Relaxed structures from a DFT study of interstitial N at the 30° Shockley partial in Si (Fd-3m)

They can include metastable forms and reference structures, such as a clean host or a free molecule. Learned potentials proposed many of the starting structures, and made any amorphous part.

The defect in the dipole's cell (NSi576, charge +1), relaxed in r2SCAN:
577
Lattice="20.5541 -18.8822 0.9265 19.5229 18.8822 -0.7957 0 0 15.3992" pbc="T T T"
Si 11.984 6.646 -0.264
Si 11.992 9.025 -0.311
Si 27.567 9.829 -0.268
Si 25.382 6.676 -0.167
Si 25.362 9.025 -0.182
Si 14.232 9.804 -0.2
Si 14.258 12.171 -0.184
Si 16.552 3.532 -0.074
Si 23.231 3.532 -0.052
Si 16.501 5.888 -0.144
Si 23.174 5.884 -0.114
Si 18.726 6.668 -0.115
Si 18.707 9.024 -0.135
Si 20.93 9.807 -0.132
Si 20.938 12.164 -0.108
Si 16.498 12.951 -0.119
Si 23.157 12.95 -0.134
Si 16.557 15.312 -0.053
Si 23.192 15.306 -0.071
Si 21.023 2.742 -0.03
Si 18.799 16.105 -0.026
Si 12.379 -0.409 0.144
Si 18.921 -0.395 0.097
Si 25.765 -0.378 0.144
Si 14.552 0.39 0.077
Si 21.128 0.389 0.088
Si 28.053 0.453 0.138
Si 23.549 -3.522 0.236
Si 19.053 -2.746 0.191
Si 12.422 -2.776 0.267
Si 25.786 -2.738 0.288
Si 28.087 -6.666 0.418
Si 10.288 -6.03 0.43
Si 10.283 -3.722 0.433
Si 30.323 -5.846 0.52
Si 30.321 -3.452 0.464
Si 8.048 -6.721 0.552
Si 5.875 -2.772 0.666
Si 32.609 -2.788 0.792
Si 5.949 -0.391 0.843
Si 3.783 0.409 0.932
Si 32.979 -0.451 1.009
Si 39.543 -0.409 1.06
Si 37.35 0.403 1.097
Si 4.063 2.763 1.156
Si 6.332 3.528 1.241
Si 6.375 5.891 1.32
Si 33.189 3.682 1.37
Si 33.161 6.009 1.448
Si 30.949 3.062 1.543
Si 8.625 6.642 1.524
Si 28.699 6.725 1.605
Si 28.689 9.064 1.63
Si 10.873 9.831 1.588
Si 9.184 -0.622 1.715
Si 31.192 0.8 1.675
Si 10.95 2.693 1.683
Si 13.136 5.878 1.687
Si 26.504 5.907 1.748
Si 15.357 9.027 1.74
Si 13.175 3.515 1.769
Si 26.544 3.554 1.809
Si 19.843 5.882 1.82
Si 15.367 6.666 1.765
Si 22.06 6.665 1.81
Si 22.038 9.018 1.79
Si 17.588 9.809 1.785
Si 24.253 9.802 1.752
Si 17.605 12.168 1.809
Si 24.253 12.15 1.773
Si 19.835 12.953 1.825
Si 17.682 2.744 1.874
Si 24.35 2.746 1.875
Si 19.899 3.528 1.883
Si 19.884 15.31 1.892
Si 22.11 16.106 1.877
Si 15.6 -0.398 2.05
Si 22.281 -0.4 2.001
Si 11.245 0.368 2.04
Si 17.806 0.393 2.018
Si 24.49 0.393 1.985
Si 17.966 -16.11 2.072
Si 20.192 -15.317 2.064
Si 20.24 -12.959 2.141
Si 20.182 -3.53 2.124
Si 15.727 -2.751 2.134
Si 22.401 -2.752 2.138
Si 22.47 -12.179 2.164
Si 15.85 -12.124 2.184
Si 15.834 -9.781 2.219
Si 22.485 -9.82 2.198
Si 18.049 -9.01 2.188
Si 18.021 -6.661 2.18
Si 24.705 -6.685 2.236
Si 13.572 -5.9 2.24
Si 20.238 -5.883 2.176
Si 13.528 -3.548 2.193
Si 11.388 -9.056 2.34
Si 24.718 -9.046 2.25
Si 26.938 -5.907 2.322
Si 26.894 -3.546 2.251
Si 9.168 -2.882 2.325
Si 28.901 -0.431 2.339
Si 29.198 -9.859 2.412
Si 11.376 -6.719 2.366
Si 29.134 -2.77 2.358
Si 31.443 -6.669 2.48
Si 6.941 -5.954 2.496
Si 6.96 -3.616 2.542
Si 33.694 -5.92 2.658
Si 33.74 -3.558 2.732
Si 7.252 0.366 2.692
Si 35.995 -2.773 2.8
Si 2.713 -0.408 2.851
Si 0.522 0.4 2.896
Si 36.193 -0.404 2.982
N 30.406 0.209 3.068
Si 33.99 0.431 3.064
Si 7.477 2.705 3.15
Si 34.182 2.8 3.276
Si 32.028 6.716 3.405
Si 9.748 3.43 3.54
Si 29.787 3.668 3.521
Si 9.752 5.821 3.483
Si 29.793 5.992 3.524
Si 11.992 9.024 3.542
Si 11.988 6.644 3.586
Si 27.581 9.815 3.581
Si 14.32 2.736 3.736
Si 27.631 2.762 3.736
Si 16.496 5.883 3.707
Si 23.182 5.884 3.734
Si 18.721 6.665 3.736
Si 25.391 6.679 3.682
Si 18.706 9.023 3.713
Si 25.368 9.028 3.667
Si 14.23 9.809 3.653
Si 20.93 9.807 3.717
Si 14.25 12.178 3.673
Si 20.944 12.165 3.739
Si 16.489 12.957 3.732
Si 23.166 12.951 3.713
Si 21.026 2.742 3.818
Si 16.546 3.525 3.778
Si 23.233 3.53 3.797
Si 16.539 15.319 3.803
Si 23.214 15.309 3.773
Si 18.779 16.107 3.827
Si 18.959 -0.395 3.934
Si 21.164 0.39 3.924
Si 21.273 -16.115 3.983
Si 16.88 -15.309 4.019
Si 23.516 -15.323 4.014
Si 19.058 -2.749 4.039
Si 12.228 -0.427 4.05
Si 25.434 -0.431 3.993
Si 14.442 0.387 3.957
Si 27.563 0.408 4.025
Si 16.914 -12.951 4.096
Si 23.573 -12.964 4.092
Si 19.136 -12.171 4.075
Si 19.143 -9.814 4.11
Si 21.367 -9.037 4.12
Si 21.344 -6.681 4.111
Si 16.903 -5.89 4.107
Si 23.569 -5.909 4.146
Si 23.513 -3.555 4.088
Si 16.849 -3.537 4.058
Si 12.416 -2.772 4.124
Si 25.733 -2.771 4.142
Si 25.816 -12.193 4.162
Si 12.506 -9.832 4.233
Si 25.839 -9.828 4.19
Si 14.712 -9.026 4.156
Si 14.692 -6.677 4.153
Si 28.08 -9.054 4.311
Si 28.085 -6.678 4.273
Si 10.244 -5.91 4.288
Si 10.225 -3.55 4.297
Si 30.333 -3.495 4.334
Si 8.046 -6.721 4.403
Si 30.326 -5.873 4.38
Si 5.917 -2.792 4.508
Si 32.611 -2.751 4.645
Si 6.13 -0.43 4.63
Si 3.921 0.391 4.734
Si 30.757 0.526 4.789
Si 39.452 -0.404 4.919
Si 32.879 -0.405 4.972
Si 37.243 0.406 4.972
Si 4.082 2.754 4.994
Si 6.345 3.517 5.074
Si 33.105 3.607 5.233
Si 6.383 5.884 5.162
Si 33.129 5.947 5.308
Si 30.911 2.816 5.358
Si 8.63 6.639 5.37
Si 10.874 9.827 5.443
Si 10.925 2.68 5.549
Si 13.128 5.867 5.541
Si 28.701 6.708 5.491
Si 28.691 9.05 5.493
Si 13.162 3.5 5.624
Si 26.498 5.903 5.604
Si 15.363 6.658 5.615
Si 15.356 9.021 5.587
Si 22.037 9.017 5.638
Si 17.588 9.805 5.633
Si 24.252 9.799 5.602
Si 24.25 12.147 5.626
Si 17.686 2.744 5.721
Si 24.338 2.743 5.734
Si 19.902 3.527 5.731
Si 26.534 3.552 5.666
Si 19.846 5.881 5.667
Si 22.062 6.664 5.657
Si 17.608 12.166 5.651
Si 19.838 12.952 5.669
Si 19.891 15.31 5.731
Si 22.118 16.107 5.714
Si 17.831 0.393 5.84
Si 17.943 -16.113 5.933
Si 20.175 -15.32 5.919
Si 15.634 -0.399 5.856
Si 22.216 -0.407 5.899
Si 28.884 -0.397 5.86
Si 24.398 0.39 5.91
Si 20.23 -12.962 5.994
Si 15.818 -12.157 6.036
Si 22.461 -12.178 6.016
Si 22.48 -9.82 6.049
Si 18.034 -9.027 6.04
Si 18.009 -6.674 6.035
Si 20.226 -5.894 6.03
Si 13.534 -3.553 6.042
Si 20.169 -3.54 5.979
Si 15.732 -2.753 5.976
Si 22.384 -2.76 5.995
Si 11.095 0.349 5.991
Si 15.818 -9.807 6.072
Si 24.714 -9.046 6.103
Si 24.702 -6.685 6.086
Si 13.575 -5.906 6.082
Si 26.894 -3.543 6.1
Si 11.387 -9.065 6.164
Si 11.378 -6.728 6.166
Si 26.935 -5.905 6.168
Si 29.124 -2.733 6.179
Si 29.2 -9.862 6.262
Si 31.445 -6.676 6.34
Si 6.936 -5.957 6.35
Si 9.144 -2.871 6.302
Si 6.943 -3.62 6.419
Si 33.686 -5.904 6.517
Si 33.722 -3.535 6.59
Si 2.76 -0.404 6.635
Si 7.095 0.395 6.641
Si 35.983 -2.766 6.662
Si 0.56 0.4 6.689
Si 36.113 -0.398 6.889
Si 9.144 -0.619 6.957
Si 33.898 0.43 6.981
Si 7.449 2.723 7.018
Si 34.148 2.786 7.138
Si 9.746 5.826 7.337
Si 32.024 6.719 7.257
Si 9.734 3.439 7.395
Si 29.841 3.538 7.365
Si 29.828 5.901 7.377
Si 11.985 6.643 7.438
Si 11.994 9.021 7.392
Si 27.569 9.821 7.424
Si 25.382 6.673 7.535
Si 25.363 9.022 7.517
Si 14.233 9.805 7.499
Si 14.258 12.173 7.514
Si 14.335 2.735 7.584
Si 27.651 2.768 7.586
Si 16.555 3.53 7.627
Si 16.503 5.886 7.556
Si 23.173 5.884 7.587
Si 18.727 6.666 7.585
Si 18.708 9.023 7.562
Si 20.931 9.806 7.567
Si 20.939 12.163 7.588
Si 23.158 12.949 7.563
Si 16.499 12.951 7.576
Si 16.557 15.311 7.641
Si 23.192 15.305 7.624
Si 21.018 2.74 7.673
Si 23.226 3.532 7.652
Si 18.798 16.106 7.669
Si 21.283 -16.116 7.822
Si 12.384 -0.41 7.846
Si 18.906 -0.399 7.806
Si 25.596 -0.406 7.802
Si 14.558 0.389 7.779
Si 21.106 0.387 7.803
Si 27.79 0.423 7.762
Si 16.853 -15.314 7.877
Si 23.526 -15.326 7.852
Si 16.904 -12.957 7.948
Si 23.578 -12.967 7.935
Si 19.128 -12.173 7.927
Si 16.839 -3.537 7.912
Si 23.522 -3.543 7.938
Si 19.047 -2.751 7.894
Si 25.822 -12.198 8.007
Si 19.142 -9.816 7.96
Si 25.842 -9.83 8.037
Si 14.705 -9.031 8.007
Si 21.366 -9.035 7.971
Si 14.681 -6.681 8.006
Si 21.349 -6.678 7.961
Si 16.891 -5.89 7.959
Si 23.575 -5.901 7.995
Si 12.423 -2.777 7.966
Si 25.746 -2.757 7.988
Si 12.491 -9.816 8.085
Si 28.083 -6.671 8.121
Si 10.288 -6.032 8.129
Si 10.284 -3.724 8.132
Si 28.081 -9.051 8.159
Si 8.049 -6.728 8.247
Si 30.318 -5.849 8.222
Si 30.32 -3.459 8.174
Si 5.875 -2.771 8.362
Si 32.593 -2.721 8.516
Si 5.949 -0.39 8.532
Si 3.784 0.411 8.617
Si 39.539 -0.407 8.736
Si 37.345 0.401 8.772
Si 32.802 -0.374 8.938
Si 4.064 2.764 8.852
Si 6.332 3.528 8.939
Si 6.376 5.892 9.019
Si 33.11 3.615 9.106
Si 33.133 5.954 9.161
Si 8.626 6.643 9.223
Si 30.905 2.871 9.335
Si 28.699 6.722 9.298
Si 28.688 9.06 9.323
Si 10.875 9.834 9.288
Si 9.182 -0.622 9.412
Si 10.951 2.693 9.383
Si 13.138 5.876 9.388
Si 15.359 9.025 9.436
Si 13.175 3.514 9.469
Si 26.546 3.55 9.517
Si 19.845 5.881 9.522
Si 26.505 5.902 9.45
Si 15.369 6.664 9.463
Si 22.062 6.664 9.513
Si 22.038 9.017 9.491
Si 17.59 9.807 9.483
Si 24.254 9.8 9.452
Si 24.253 12.15 9.472
Si 17.609 12.166 9.503
Si 19.838 12.951 9.522
Si 17.685 2.744 9.578
Si 24.351 2.745 9.579
Si 19.903 3.527 9.588
Si 19.889 15.308 9.585
Si 22.113 16.106 9.572
Si 22.268 -0.402 9.72
Si 28.823 -0.382 9.736
Si 11.244 0.368 9.739
Si 17.81 0.392 9.731
Si 24.468 0.392 9.708
Si 17.962 -16.115 9.769
Si 20.188 -15.318 9.76
Si 20.238 -12.961 9.839
Si 20.177 -3.535 9.828
Si 15.727 -2.751 9.835
Si 22.394 -2.754 9.843
Si 15.602 -0.398 9.757
Si 15.821 -12.152 9.889
Si 22.469 -12.179 9.862
Si 15.821 -9.803 9.921
Si 22.485 -9.82 9.897
Si 18.037 -9.023 9.888
Si 18.014 -6.67 9.881
Si 24.706 -6.682 9.935
Si 13.571 -5.901 9.939
Si 20.232 -5.889 9.877
Si 13.528 -3.549 9.893
Si 26.899 -3.534 9.949
Si 11.387 -9.058 10.038
Si 24.718 -9.043 9.95
Si 26.937 -5.897 10.019
Si 9.167 -2.881 10.022
Si 29.122 -2.713 10.033
Si 30.892 0.615 9.971
Si 29.2 -9.857 10.112
Si 11.375 -6.721 10.065
Si 31.45 -6.665 10.177
Si 6.94 -5.952 10.189
Si 6.958 -3.614 10.237
Si 33.699 -5.911 10.355
Si 33.748 -3.546 10.418
Si 7.247 0.366 10.389
Si 36.014 -2.776 10.498
Si 2.725 -0.407 10.535
Si 0.54 0.402 10.572
Si 36.296 -0.419 10.695
Si 34.136 0.393 10.76
Si 7.476 2.704 10.848
Si 34.208 2.771 10.971
Si 32.03 6.729 11.105
Si 9.747 3.43 11.239
Si 29.794 3.728 11.221
Si 9.752 5.821 11.182
Si 29.792 6.037 11.231
Si 11.993 9.025 11.24
Si 11.988 6.644 11.285
Si 14.233 9.804 11.348
Si 27.577 9.826 11.27
Si 14.32 2.736 11.436
Si 27.663 2.774 11.441
Si 16.496 5.883 11.407
Si 23.186 5.883 11.437
Si 18.722 6.666 11.436
Si 25.395 6.676 11.385
Si 18.707 9.024 11.413
Si 25.369 9.027 11.368
Si 20.93 9.808 11.417
Si 14.258 12.171 11.362
Si 20.944 12.166 11.438
Si 16.498 12.948 11.43
Si 23.166 12.952 11.412
Si 21.037 2.742 11.525
Si 16.546 3.526 11.478
Si 23.246 3.528 11.505
Si 16.556 15.306 11.494
Si 23.213 15.31 11.472
Si 18.794 16.104 11.523
Si 18.974 -0.392 11.65
Si 27.716 0.412 11.641
Si 21.281 -16.114 11.675
Si 16.89 -15.306 11.718
Si 23.521 -15.32 11.71
Si 19.062 -2.746 11.743
Si 12.225 -0.426 11.75
Si 25.545 -0.395 11.675
Si 14.439 0.387 11.658
Si 21.185 0.391 11.65
Si 23.577 -12.961 11.789
Si 16.922 -12.95 11.793
Si 19.141 -12.166 11.773
Si 19.147 -9.81 11.809
Si 21.372 -9.03 11.819
Si 21.352 -6.673 11.81
Si 16.906 -5.886 11.807
Si 23.578 -5.896 11.845
Si 16.852 -3.534 11.76
Si 23.53 -3.54 11.788
Si 12.415 -2.771 11.823
Si 25.751 -2.746 11.838
Si 25.819 -12.188 11.861
Si 12.511 -9.822 11.933
Si 25.844 -9.821 11.888
Si 14.716 -9.019 11.855
Si 14.695 -6.671 11.852
Si 28.085 -9.043 12.009
Si 28.093 -6.663 11.967
Si 10.243 -5.907 11.985
Si 10.223 -3.547 11.995
Si 30.347 -3.453 12.01
Si 8.042 -6.713 12.097
Si 30.332 -5.843 12.064
Si 5.916 -2.792 12.207
Si 32.637 -2.739 12.339
Si 6.126 -0.43 12.33
Si 3.917 0.392 12.434
Si 30.96 0.617 12.436
Si 39.529 -0.41 12.616
Si 33.02 -0.404 12.654
Si 37.354 0.403 12.651
Si 4.082 2.755 12.693
Si 6.345 3.518 12.774
Si 33.149 3.634 12.915
Si 6.384 5.886 12.86
Si 30.954 2.885 13.039
Si 33.15 5.971 13.001
Si 8.63 6.642 13.068
Si 10.874 9.837 13.138
Si 10.923 2.68 13.248
Si 13.127 5.867 13.24
Si 28.688 6.761 13.177
Si 28.684 9.089 13.189
Si 13.159 3.5 13.323
Si 26.508 5.904 13.309
Si 15.361 6.658 13.315
Si 15.356 9.021 13.286
Si 22.037 9.018 13.339
Si 17.589 9.805 13.334
Si 24.252 9.801 13.301
Si 24.249 12.149 13.326
Si 17.687 2.747 13.421
Si 24.366 2.745 13.443
Si 19.903 3.529 13.431
Si 26.564 3.547 13.372
Si 19.846 5.883 13.367
Si 22.062 6.665 13.357
Si 17.61 12.164 13.355
Si 19.84 12.952 13.371
Si 19.893 15.309 13.434
Si 22.121 16.108 13.417
Si 29.04 -0.337 13.495
Si 17.83 0.395 13.542
Si 17.973 -16.11 13.621
Si 20.195 -15.311 13.615
Si 15.633 -0.397 13.556
Si 22.301 -0.394 13.611
Si 24.521 0.396 13.623
Si 20.243 -12.954 13.69
Si 22.472 -12.169 13.714
Si 15.836 -12.139 13.731
Si 22.49 -9.81 13.747
Si 18.045 -9.015 13.739
Si 18.019 -6.663 13.735
Si 20.238 -5.883 13.729
Si 13.534 -3.548 13.741
Si 20.184 -3.528 13.68
Si 15.732 -2.749 13.675
Si 22.404 -2.749 13.696
Si 11.09 0.349 13.69
Si 15.829 -9.792 13.769
Si 24.724 -9.032 13.801
Si 24.719 -6.668 13.783
Si 13.577 -5.899 13.78
Si 26.929 -3.51 13.791
Si 11.389 -9.05 13.859
Si 11.379 -6.717 13.864
Si 26.954 -5.88 13.863
Si 29.164 -2.684 13.863
Si 29.201 -9.857 13.959
Si 31.446 -6.662 14.028
Si 6.935 -5.956 14.05
Si 9.142 -2.871 14.002
Si 6.941 -3.62 14.12
Si 33.698 -5.919 14.207
Si 33.749 -3.555 14.266
Si 2.771 -0.404 14.349
Si 7.088 0.394 14.345
Si 36.009 -2.775 14.352
Si 0.576 0.4 14.407
Si 36.257 -0.414 14.555
Si 34.096 0.44 14.582
Si 9.139 -0.619 14.659
Si 7.447 2.723 14.719
Si 34.198 2.803 14.809
Si 32.041 6.754 14.943
Si 29.845 3.649 14.992
Si 9.745 5.827 15.036
Si 9.732 3.439 15.095
Si 29.829 5.986 15.053
Si 14.332 2.737 15.282
Si 27.701 2.78 15.303
Si 21.29 -16.115 15.524
Si 16.892 -15.298 15.565
Si 23.53 -15.324 15.553
Si 23.581 -12.964 15.635
Si 16.924 -12.941 15.641
Si 19.145 -12.161 15.624
Si 16.844 -3.53 15.609
Si 25.824 -12.196 15.706
Si 19.153 -9.804 15.659
Si 25.844 -9.827 15.735
Si 14.715 -9.015 15.704
Si 21.378 -9.023 15.669
Si 14.686 -6.668 15.703
Si 21.364 -6.664 15.659
Si 16.898 -5.882 15.657
Si 23.593 -5.884 15.693
Si 12.5 -9.789 15.78
Si 28.084 -9.047 15.857
